Relaxed surfaces of Co6O12H5 (P21/m)

Miller indices refer to the conventional cell with roughly a = 9.3 Å, b = 8.5 Å, c = 4.3 Å, beta = 90.0°. A slab's termination, or an adsorbate's site, needn't be the most stable one. Unless it was free, the lattice is the bulk crystal's, which may come from another functional.

A (101) slab with CH3 added as an adsorbate (CCo24H23O48, net moment 3 μB), relaxed in r2SCAN+U with the first 23 atoms held:
96
Lattice="8.4868 0 0 0 10.2579 0 0 0 22.6828" pbc="T T F"
H 6.366 6.632 5.727
H 0.762 6.592 5.761
H 3.482 6.596 5.764
O 0.712 5.759 6.246
O 3.531 5.76 6.246
O 6.365 5.806 6.225
H 4.913 3.642 6.742
H 7.817 3.643 6.742
O 0.691 1.667 7.075
O 3.552 1.668 7.075
O 6.365 1.695 7.083
Co 2.122 5.827 7.519
Co 4.956 5.932 7.497
Co 7.774 5.932 7.497
O 2.122 7.701 7.509
O 4.942 7.796 7.504
O 7.788 7.797 7.504
O 4.951 3.963 7.659
O 7.779 3.963 7.659
Co 2.122 0.68 7.766
Co 4.967 0.66 7.791
Co 7.763 0.66 7.79
O 2.122 4.012 7.81
O 6.363 9.799 8.285
Co 6.369 2.942 8.497
Co 0.738 2.952 8.493
Co 3.505 2.953 8.494
O 0.708 9.889 8.567
O 3.534 9.888 8.565
O 0.702 6.094 8.74
O 3.54 6.09 8.736
O 6.367 6.182 8.722
Co 0.71 7.96 8.733
Co 3.535 7.956 8.725
Co 6.361 8.045 8.69
O 2.121 1.899 9.135
O 4.951 1.915 9.159
O 7.784 1.915 9.159
H 0.714 10.168 9.547
H 3.526 10.149 9.565
H 0.73 4.983 9.711
H 3.519 4.982 9.71
H 6.375 5.01 9.714
O 4.958 8.035 9.999
O 0.719 4.043 10.132
O 3.533 4.042 10.132
O 6.374 4.078 10.105
O 2.125 8.012 10.091
O 7.774 8.053 10.071
H 4.977 7.108 10.446
H 4.961 1.929 10.54
H 2.127 7.082 10.483
H 7.753 7.107 10.504
H 7.802 1.919 10.607
O 3.517 10.166 11.04
O 6.468 0.017 11.051
O 0.719 10.178 11.062
Co 4.967 4.122 11.45
O 7.787 5.981 11.447
Co 2.126 4.056 11.481
Co 7.78 4.117 11.453
O 2.127 5.901 11.471
O 4.947 5.987 11.458
O 4.964 2.201 11.561
O 7.817 2.201 11.605
Co 2.129 9.14 11.723
Co 7.764 9.127 11.701
Co 5.053 9.132 11.787
O 2.137 2.295 11.858
Co 0.783 1.22 12.371
Co 3.545 1.213 12.373
Co 6.345 1.244 12.394
O 0.707 8.089 12.549
O 6.381 8.093 12.461
O 3.49 8.082 12.623
O 0.701 4.276 12.687
O 3.555 4.272 12.681
O 6.371 4.291 12.686
Co 0.705 6.132 12.694
Co 3.54 6.136 12.712
Co 6.373 6.19 12.691
O 2.137 0.177 13.113
O 7.773 0.206 13.202
O 4.958 0.363 13.208
H 0.699 8.322 13.49
H 3.476 8.364 13.549
O 2.113 6.247 13.982
O 4.95 6.283 13.975
O 7.797 6.293 13.968
H 4.98 5.441 14.445
H 7.77 5.456 14.448
H 2.103 5.417 14.473
H 7.09 9.134 14.626
C 7.694 10.038 14.572
H 0.22 9.86 14.942
H 7.23 0.569 15.166

A (101) slab with CH3 added as an adsorbate (CCo24H23O48, net moment 3 μB), relaxed in r2SCAN+U with the first 23 atoms held:
96
Lattice="8.4868 0 0 0 10.2579 0 0 0 22.6828" pbc="T T F"
H 6.366 6.632 5.727
H 0.762 6.592 5.761
H 3.482 6.596 5.764
O 0.712 5.759 6.246
O 3.531 5.76 6.246
O 6.365 5.806 6.225
H 4.913 3.642 6.742
H 7.817 3.643 6.742
O 0.691 1.667 7.075
O 3.552 1.668 7.075
O 6.365 1.695 7.083
Co 2.122 5.827 7.519
Co 4.956 5.932 7.497
Co 7.774 5.932 7.497
O 2.122 7.701 7.509
O 4.942 7.796 7.504
O 7.788 7.797 7.504
O 4.951 3.963 7.659
O 7.779 3.963 7.659
Co 2.122 0.68 7.766
Co 4.967 0.66 7.791
Co 7.763 0.66 7.79
O 2.122 4.012 7.81
O 6.364 9.803 8.293
Co 6.377 2.941 8.493
Co 0.738 2.95 8.503
Co 3.508 2.952 8.505
O 0.709 9.885 8.544
O 3.534 9.883 8.543
O 0.7 6.09 8.74
O 3.541 6.086 8.743
O 6.365 6.187 8.722
Co 0.711 7.958 8.722
Co 3.529 7.955 8.722
Co 6.363 8.048 8.687
O 2.123 1.895 9.14
O 4.954 1.914 9.169
O 7.785 1.907 9.161
H 3.526 10.149 9.542
H 0.703 10.153 9.544
H 0.728 4.975 9.73
H 6.424 5.013 9.653
H 3.501 4.962 9.758
O 4.946 8.036 10.041
O 7.771 8.05 10.034
O 6.429 4.081 10.051
O 2.114 8.002 10.062
O 0.715 4.047 10.168
O 3.512 4.036 10.195
H 2.113 7.075 10.501
H 4.937 7.107 10.472
H 7.749 7.114 10.46
H 4.923 1.94 10.601
H 7.774 1.943 10.624
O 0.676 10.16 10.992
O 3.521 10.15 10.99
O 6.34 10.188 11
Co 2.057 4.085 11.543
Co 4.98 4.129 11.48
Co 7.767 4.14 11.472
O 2.105 5.98 11.518
O 4.866 6.009 11.504
O 7.755 6.005 11.458
O 4.922 2.193 11.617
O 7.761 2.207 11.623
Co 2.094 9.138 11.655
Co 4.964 9.134 11.66
Co 7.724 9.141 11.662
O 2.086 2.264 11.949
O 6.352 8.117 12.332
Co 3.482 1.148 12.368
Co 6.342 1.135 12.378
Co 0.703 1.163 12.378
O 0.663 8.148 12.519
O 3.52 8.137 12.521
O 0.644 4.341 12.743
O 6.354 4.378 12.71
Co 0.665 6.209 12.71
Co 6.339 6.285 12.683
Co 3.483 6.238 12.775
O 3.423 4.341 12.924
O 2.096 0.104 13.074
O 4.927 0.129 13.075
O 7.748 0.133 13.074
H 0.648 8.489 13.429
H 3.56 8.493 13.426
O 7.73 6.354 13.968
O 2.058 6.487 14.006
O 4.942 6.499 13.975
H 3.867 2.725 14.139
C 3.319 3.677 14.169
H 2.273 3.477 14.408
H 7.704 5.479 14.379
H 5.046 5.822 14.649
H 2.026 5.802 14.68
H 3.779 4.274 14.961

A (101) slab with CH3 added as an adsorbate (CCo24H23O48, net moment 3 μB), relaxed in r2SCAN+U with the first 23 atoms held:
96
Lattice="8.4868 0 0 0 10.2579 0 0 0 22.6828" pbc="T T F"
H 6.366 6.632 5.727
H 0.762 6.592 5.761
H 3.482 6.596 5.764
O 0.712 5.759 6.246
O 3.531 5.76 6.246
O 6.365 5.806 6.225
H 4.913 3.642 6.742
H 7.817 3.643 6.742
O 0.691 1.667 7.075
O 3.552 1.668 7.075
O 6.365 1.695 7.083
Co 2.122 5.827 7.519
Co 4.956 5.932 7.497
Co 7.774 5.932 7.497
O 2.122 7.701 7.509
O 4.942 7.796 7.504
O 7.788 7.797 7.504
O 4.951 3.963 7.659
O 7.779 3.963 7.659
Co 2.122 0.68 7.766
Co 4.967 0.66 7.791
Co 7.763 0.66 7.79
O 2.122 4.012 7.81
O 6.366 9.801 8.289
Co 6.363 2.942 8.498
Co 0.738 2.951 8.5
Co 3.508 2.951 8.505
O 0.709 9.884 8.541
O 3.534 9.885 8.535
O 0.7 6.089 8.739
O 3.543 6.089 8.739
O 6.365 6.178 8.727
Co 0.711 7.956 8.718
Co 3.531 7.958 8.717
Co 6.365 8.048 8.684
O 2.121 1.897 9.142
O 4.953 1.91 9.162
O 7.779 1.912 9.163
H 0.708 10.151 9.543
H 3.528 10.12 9.567
H 0.732 4.978 9.725
H 6.37 5.03 9.703
H 3.515 4.954 9.752
O 2.116 7.991 10.049
O 4.956 8.045 10.033
O 7.774 8.045 10.029
O 6.366 4.1 10.123
O 0.718 4.047 10.162
O 3.537 4.03 10.182
H 2.125 7.061 10.479
H 4.967 7.113 10.456
H 7.761 7.109 10.454
H 4.979 1.969 10.604
H 7.804 1.95 10.613
O 3.517 10.106 10.955
O 0.691 10.154 10.984
O 6.354 10.188 10.989
Co 2.084 4.078 11.514
Co 5.001 4.145 11.467
Co 7.785 4.141 11.484
O 2.141 5.966 11.492
O 4.931 6.012 11.478
O 7.788 6.002 11.454
O 5.007 2.25 11.601
O 7.802 2.209 11.615
Co 2.092 9.109 11.646
Co 4.978 9.133 11.648
Co 7.736 9.134 11.649
O 2.127 2.267 11.97
O 6.371 8.11 12.328
Co 0.717 1.138 12.381
Co 3.485 1.119 12.398
Co 6.386 1.155 12.356
O 0.67 8.125 12.506
O 3.532 8.124 12.509
O 0.687 4.331 12.733
O 6.374 4.4 12.707
Co 0.702 6.196 12.699
Co 3.537 6.232 12.731
Co 6.375 6.289 12.671
O 3.572 4.322 12.809
O 2.027 0.014 13.112
O 7.765 0.133 13.062
O 4.98 0.156 13.086
H 0.674 8.494 13.406
H 3.554 8.463 13.42
O 4.976 6.515 13.947
H 4.256 2.792 14.031
O 7.771 6.344 13.961
O 2.11 6.436 13.979
C 3.573 3.646 14.062
H 2.56 3.311 14.291
H 7.732 5.465 14.364
H 2.076 5.742 14.644
H 5.078 5.853 14.636
H 3.929 4.307 14.854

A (101) slab with CH3 added as an adsorbate (CCo24H23O48, net moment 5 μB), relaxed in r2SCAN+U with the first 23 atoms held:
96
Lattice="8.4868 0 0 0 10.2579 0 0 0 22.6828" pbc="T T F"
H 6.366 6.632 5.727
H 0.762 6.592 5.761
H 3.482 6.596 5.764
O 0.712 5.759 6.246
O 3.531 5.76 6.246
O 6.365 5.806 6.225
H 4.913 3.642 6.742
H 7.817 3.643 6.742
O 0.691 1.667 7.075
O 3.552 1.668 7.075
O 6.365 1.695 7.083
Co 2.122 5.827 7.519
Co 4.956 5.932 7.497
Co 7.774 5.932 7.497
O 2.122 7.701 7.509
O 4.942 7.796 7.504
O 7.788 7.797 7.504
O 4.951 3.963 7.659
O 7.779 3.963 7.659
Co 2.122 0.68 7.766
Co 4.967 0.66 7.791
Co 7.763 0.66 7.79
O 2.122 4.012 7.81
O 6.365 9.799 8.292
Co 6.363 2.942 8.498
Co 0.738 2.952 8.499
Co 3.506 2.952 8.502
O 0.709 9.884 8.541
O 3.534 9.884 8.539
O 0.701 6.092 8.738
O 3.543 6.091 8.737
O 6.366 6.176 8.729
Co 0.713 7.957 8.723
Co 3.531 7.956 8.722
Co 6.366 8.044 8.691
O 2.121 1.896 9.138
O 4.951 1.91 9.159
O 7.779 1.912 9.158
H 0.71 10.151 9.539
H 3.524 10.152 9.541
H 0.727 4.982 9.725
H 6.357 5.017 9.717
H 3.517 4.958 9.754
O 4.955 8.041 10.042
O 7.78 8.047 10.048
O 0.718 4.047 10.149
O 6.353 4.085 10.126
O 2.12 8 10.062
O 3.529 4.029 10.171
H 2.128 7.071 10.498
H 4.958 7.109 10.476
H 7.782 7.107 10.491
H 4.944 1.934 10.585
H 7.795 1.939 10.607
O 0.699 10.154 10.985
O 3.523 10.159 10.977
O 6.367 10.222 10.987
Co 2.087 4.073 11.496
Co 4.98 4.112 11.466
Co 7.791 4.12 11.478
O 2.145 5.968 11.496
O 4.9 5.981 11.488
O 7.833 5.987 11.46
O 4.948 2.198 11.591
O 7.793 2.201 11.606
Co 4.985 9.168 11.643
Co 2.112 9.137 11.654
Co 7.735 9.167 11.67
O 2.109 2.26 11.912
Co 3.506 1.159 12.346
O 6.394 8.208 12.325
Co 0.734 1.17 12.36
Co 6.364 1.169 12.365
O 0.682 8.143 12.527
O 3.546 8.139 12.508
O 0.701 4.314 12.729
O 6.368 4.266 12.702
Co 0.725 6.183 12.718
Co 3.523 6.231 12.747
O 3.563 4.307 12.805
Co 6.381 6.258 12.775
O 2.122 0.115 13.065
O 4.95 0.16 13.06
O 7.772 0.152 13.061
H 0.671 8.478 13.439
H 3.586 8.476 13.419
H 4.108 2.659 13.948
C 3.554 3.6 14.039
O 2.116 6.446 13.997
O 4.892 6.558 14.042
O 7.867 6.321 14.066
H 2.523 3.395 14.328
H 7.856 5.462 14.506
H 2.085 5.762 14.672
H 4.064 4.177 14.811
H 4.935 5.959 14.792

A (101) slab with CH3 added as an adsorbate (CCo24H23O48, net moment 5 μB), relaxed in r2SCAN+U with the first 23 atoms held:
96
Lattice="8.4868 0 0 0 10.2579 0 0 0 22.6828" pbc="T T F"
H 6.366 6.632 5.727
H 0.762 6.592 5.761
H 3.482 6.596 5.764
O 0.712 5.759 6.246
O 3.531 5.76 6.246
O 6.365 5.806 6.225
H 4.913 3.642 6.742
H 7.817 3.643 6.742
O 0.691 1.667 7.075
O 3.552 1.668 7.075
O 6.365 1.695 7.083
Co 2.122 5.827 7.519
Co 4.956 5.932 7.497
Co 7.774 5.932 7.497
O 2.122 7.701 7.509
O 4.942 7.796 7.504
O 7.788 7.797 7.504
O 4.951 3.963 7.659
O 7.779 3.963 7.659
Co 2.122 0.68 7.766
Co 4.967 0.66 7.791
Co 7.763 0.66 7.79
O 2.122 4.012 7.81
O 6.365 9.801 8.292
Co 6.361 2.941 8.498
Co 0.736 2.951 8.498
Co 3.508 2.951 8.502
O 0.709 9.885 8.544
O 3.535 9.885 8.54
O 0.701 6.09 8.74
O 3.543 6.09 8.739
O 6.365 6.177 8.727
Co 0.712 7.956 8.724
Co 3.531 7.957 8.72
Co 6.367 8.046 8.687
O 2.122 1.896 9.137
O 4.952 1.909 9.161
O 7.776 1.91 9.158
H 3.537 10.149 9.544
H 0.712 10.156 9.544
H 0.72 4.973 9.718
H 6.354 5.022 9.716
H 3.518 4.957 9.753
O 4.956 8.042 10.035
O 7.778 8.046 10.038
O 0.707 4.04 10.147
O 6.345 4.089 10.125
O 2.12 8.002 10.066
O 3.539 4.028 10.174
H 2.14 7.077 10.503
H 4.969 7.111 10.454
H 7.748 7.109 10.467
H 4.954 1.943 10.596
H 7.784 1.933 10.609
O 0.704 10.175 10.986
O 3.553 10.15 10.98
O 6.359 10.191 10.992
O 7.749 5.987 11.449
Co 2.091 4.049 11.491
Co 4.986 4.127 11.474
Co 7.769 4.119 11.476
O 2.18 5.955 11.51
O 4.935 5.994 11.484
O 4.961 2.205 11.602
O 7.778 2.198 11.607
Co 4.992 9.134 11.657
Co 2.119 9.153 11.653
Co 7.75 9.155 11.658
O 2.125 2.242 11.885
Co 3.519 1.154 12.347
O 6.38 8.114 12.331
Co 6.369 1.143 12.367
Co 0.73 1.177 12.369
O 3.548 8.132 12.517
O 0.691 8.208 12.544
O 0.682 4.219 12.715
O 6.361 4.374 12.715
Co 6.363 6.275 12.685
O 3.58 4.307 12.812
Co 0.715 6.181 12.767
Co 3.565 6.23 12.754
O 2.131 0.123 13.066
O 4.956 0.137 13.068
O 7.776 0.148 13.071
H 3.587 8.475 13.427
H 0.67 8.606 13.43
H 4.14 2.665 13.959
C 3.571 3.598 14.046
O 7.706 6.342 14.043
O 4.984 6.518 13.966
O 2.207 6.468 14.075
H 2.54 3.38 14.323
H 7.649 5.473 14.461
H 5.083 5.868 14.667
H 4.064 4.182 14.825
H 2.236 5.802 14.766

A (101) slab with CH3 added as an adsorbate (CCo24H23O48, net moment 3 μB), relaxed in r2SCAN+U with the first 23 atoms held:
96
Lattice="8.4868 0 0 0 10.2579 0 0 0 22.6828" pbc="T T F"
H 6.366 6.632 5.727
H 0.762 6.592 5.761
H 3.482 6.596 5.764
O 0.712 5.759 6.246
O 3.531 5.76 6.246
O 6.365 5.806 6.225
H 4.913 3.642 6.742
H 7.817 3.643 6.742
O 0.691 1.667 7.075
O 3.552 1.668 7.075
O 6.365 1.695 7.083
Co 2.122 5.827 7.519
Co 4.956 5.932 7.497
Co 7.774 5.932 7.497
O 2.122 7.701 7.509
O 4.942 7.796 7.504
O 7.788 7.797 7.504
O 4.951 3.963 7.659
O 7.779 3.963 7.659
Co 2.122 0.68 7.766
Co 4.967 0.66 7.791
Co 7.763 0.66 7.79
O 2.122 4.012 7.81
O 6.365 9.801 8.289
Co 6.362 2.942 8.498
Co 0.736 2.95 8.501
Co 3.507 2.951 8.503
O 0.709 9.886 8.54
O 3.535 9.884 8.539
O 0.701 6.09 8.739
O 3.543 6.089 8.739
O 6.365 6.178 8.727
Co 0.713 7.959 8.719
Co 3.531 7.955 8.718
Co 6.367 8.048 8.684
O 2.122 1.897 9.142
O 4.951 1.911 9.164
O 7.777 1.912 9.159
H 3.535 10.148 9.541
H 0.714 10.128 9.566
H 0.727 4.975 9.725
H 6.345 5.03 9.704
H 3.511 4.955 9.751
O 2.123 7.993 10.049
O 4.958 8.042 10.03
O 7.778 8.048 10.032
O 6.343 4.1 10.124
O 0.71 4.045 10.16
O 3.528 4.03 10.18
H 4.969 7.109 10.449
H 2.129 7.063 10.479
H 7.762 7.112 10.461
H 4.938 1.947 10.594
H 7.757 1.969 10.618
O 0.723 10.123 10.968
O 3.552 10.143 10.981
O 6.371 10.186 10.991
Co 2.082 4.079 11.509
Co 4.98 4.134 11.47
Co 7.765 4.151 11.477
O 2.142 5.965 11.488
O 4.932 5.999 11.475
O 7.788 6.013 11.452
O 4.941 2.207 11.603
O 7.731 2.248 11.609
Co 2.137 9.113 11.648
Co 4.997 9.128 11.649
Co 7.757 9.137 11.651
O 2.101 2.268 11.978
O 6.383 8.108 12.328
Co 0.74 1.14 12.427
Co 3.521 1.128 12.364
Co 6.353 1.152 12.358
O 0.7 8.135 12.513
O 3.56 8.114 12.502
O 0.679 4.333 12.725
O 6.36 4.398 12.705
Co 0.706 6.197 12.695
Co 3.541 6.227 12.73
Co 6.375 6.287 12.67
O 3.564 4.315 12.805
O 2.222 0.016 13.112
O 4.961 0.133 13.06
O 7.744 0.147 13.094
H 0.689 8.467 13.426
H 3.569 8.482 13.404
H 4.228 2.753 14
C 3.56 3.619 14.047
O 7.773 6.347 13.957
O 2.114 6.43 13.977
O 4.977 6.5 13.95
H 2.544 3.299 14.275
H 7.739 5.47 14.363
H 2.075 5.736 14.641
H 5.08 5.82 14.621
H 3.932 4.261 14.846

A (101) slab with CH3 added as an adsorbate (CCo24H23O48, net moment 1 μB), relaxed in r2SCAN+U with the first 23 atoms held:
96
Lattice="8.4868 0 0 0 10.2579 0 0 0 22.6828" pbc="T T F"
H 6.366 6.632 5.727
H 0.762 6.592 5.761
H 3.482 6.596 5.764
O 0.712 5.759 6.246
O 3.531 5.76 6.246
O 6.365 5.806 6.225
H 4.913 3.642 6.742
H 7.817 3.643 6.742
O 0.691 1.667 7.075
O 3.552 1.668 7.075
O 6.365 1.695 7.083
Co 2.122 5.827 7.519
Co 4.956 5.932 7.497
Co 7.774 5.932 7.497
O 2.122 7.701 7.509
O 4.942 7.796 7.504
O 7.788 7.797 7.504
O 4.951 3.963 7.659
O 7.779 3.963 7.659
Co 2.122 0.68 7.766
Co 4.967 0.66 7.791
Co 7.763 0.66 7.79
O 2.122 4.012 7.81
O 6.364 9.799 8.28
Co 0.736 2.949 8.499
Co 6.367 2.94 8.5
Co 3.507 2.951 8.499
O 3.535 9.887 8.548
O 0.709 9.888 8.556
O 0.699 6.095 8.738
O 3.544 6.094 8.737
O 6.365 6.185 8.725
Co 0.715 7.959 8.725
Co 3.53 7.958 8.723
Co 6.363 8.049 8.684
O 2.122 1.895 9.139
O 4.951 1.911 9.168
O 7.78 1.909 9.167
H 0.706 10.16 9.546
H 3.531 10.155 9.546
H 0.726 4.953 9.729
H 3.517 4.955 9.727
H 6.369 4.992 9.716
O 4.956 8.045 10.036
O 7.775 8.047 10.049
O 0.709 4.023 10.145
O 3.536 4.026 10.144
O 6.368 4.064 10.11
O 2.123 8.007 10.062
H 2.123 7.065 10.495
H 4.982 7.108 10.45
H 7.751 7.103 10.462
H 4.936 1.934 10.558
H 7.797 1.928 10.615
O 0.686 10.16 11.03
O 3.54 10.163 10.999
O 6.379 10.16 11.029
O 2.125 5.953 11.436
O 4.956 5.988 11.439
O 7.777 5.986 11.435
Co 2.122 4.07 11.494
Co 4.948 4.12 11.46
Co 7.786 4.115 11.463
O 4.945 2.186 11.587
O 7.791 2.184 11.623
Co 2.127 9.137 11.662
Co 4.976 9.12 11.666
Co 7.751 9.091 11.669
O 2.13 2.26 11.953
Co 0.78 1.188 12.371
Co 3.52 1.166 12.372
Co 6.322 1.159 12.355
O 6.364 8.058 12.391
O 0.72 8.098 12.506
O 3.541 8.122 12.515
O 0.69 4.303 12.703
O 3.557 4.31 12.702
O 6.366 4.375 12.685
Co 0.717 6.15 12.665
Co 3.532 6.163 12.67
Co 6.366 6.241 12.654
O 2.128 0.115 13.088
O 4.957 0.157 13.087
O 7.743 0.135 13.166
H 0.754 8.362 13.437
H 3.577 8.448 13.428
O 2.121 6.284 13.946
O 4.961 6.318 13.934
O 7.776 6.324 13.931
H 2.125 5.44 14.414
H 4.992 5.459 14.375
H 7.739 5.475 14.391
C 7.635 9.956 14.53
H 7.008 9.067 14.573
H 0.151 9.749 14.909
H 7.189 0.494 15.127
